Relaxed surfaces of SnO3Cs5 (P21/m)

Miller indices refer to the conventional cell with roughly a = 7.0 Å, b = 12.1 Å, c = 7.8 Å, beta = 107.1°. A slab's termination, or an adsorbate's site, needn't be the most stable one. Unless it was free, the lattice is the bulk crystal's, which may come from another functional.

A (001) slab (20 Cs, 12 O and 4 Sn atoms, net moment 3.4 μB), relaxed in r2SCAN+rVV10:
36
Lattice="6.8222 0 0 0 11.9622 0 0 0 28.8925" pbc="T T F"
Cs 3.883 8.972 8.01
Cs 0.701 6.625 8.145
Cs 0.701 11.318 8.145
Cs 4.252 1.137 8.814
Cs 4.252 4.844 8.814
Sn 0.795 2.991 9.466
O 1.27 8.972 9.695
O 5.353 7.372 9.846
O 5.353 10.571 9.846
O 1.759 1.396 10.361
O 1.759 4.585 10.361
O 5.827 2.991 10.515
Sn 6.313 8.972 10.755
Cs 2.855 7.119 11.487
Cs 2.855 10.824 11.487
Cs 6.415 0.652 12.129
Cs 6.415 5.329 12.129
Cs 3.203 2.991 12.288
Cs 1.935 8.972 16.605
Cs 5.544 6.633 16.763
Cs 5.544 11.31 16.763
Cs 2.282 1.138 17.405
Cs 2.282 4.843 17.405
Sn 5.647 2.991 18.137
O 6.132 8.972 18.377
O 3.378 7.377 18.532
O 3.378 10.566 18.532
O 6.606 1.391 19.047
O 6.606 4.59 19.047
O 3.867 2.991 19.198
Sn 4.343 8.972 19.426
Cs 0.886 7.118 20.078
Cs 0.886 10.825 20.078
Cs 4.437 0.644 20.747
Cs 4.437 5.337 20.747
Cs 1.254 2.991 20.883

A (101) slab (30 Cs, 18 O and 6 Sn atoms, net moment 3.7 μB), relaxed in r2SCAN+rVV10:
54
Lattice="11.9622 0 0 0 11.9389 0 0 0 33.2113" pbc="T T F"
Cs 6.92 9.745 9.726
Cs 11.023 9.745 9.726
Cs 2.991 8.441 9.876
Cs 0.68 1.191 10.845
Cs 5.301 1.191 10.845
O 1.392 10.428 11.204
O 4.589 10.428 11.204
O 8.972 10.657 11.525
Sn 8.972 0.741 11.906
O 2.991 0.894 12.526
Sn 2.991 10.75 12.464
Cs 2.991 3.859 12.989
O 7.377 0.856 13.234
O 10.566 0.856 13.234
Cs 6.795 9.895 13.332
Cs 11.149 9.895 13.332
Cs 7.101 3.774 13.646
Cs 10.843 3.774 13.646
Cs 1.078 0.937 14.811
Cs 4.903 0.937 14.811
O 1.398 3.855 15.383
O 4.583 3.855 15.383
Cs 8.972 0.74 15.598
Cs 0.704 6.573 15.583
Cs 5.277 6.573 15.583
O 8.972 3.827 15.994
Sn 8.972 5.835 16.509
Sn 2.991 3.888 16.703
O 2.991 5.895 17.217
Cs 6.685 3.15 17.628
Cs 11.259 3.15 17.628
Cs 2.991 8.983 17.613
O 7.379 5.867 17.829
O 10.564 5.867 17.829
Cs 7.06 8.785 18.4
Cs 10.884 8.785 18.4
Cs 1.12 5.949 19.565
Cs 4.862 5.949 19.565
Cs 0.814 11.766 19.879
Cs 5.167 11.766 19.879
O 1.396 8.866 19.977
O 4.585 8.866 19.977
Cs 8.972 5.864 20.223
O 8.972 8.828 20.685
Sn 8.972 10.911 20.747
Sn 2.991 8.982 21.305
O 2.991 11.004 21.686
O 7.373 11.233 22.007
O 10.57 11.233 22.007
Cs 6.661 8.531 22.367
Cs 11.282 8.531 22.367
Cs 8.972 1.281 23.335
Cs 0.939 11.916 23.485
Cs 5.042 11.916 23.485
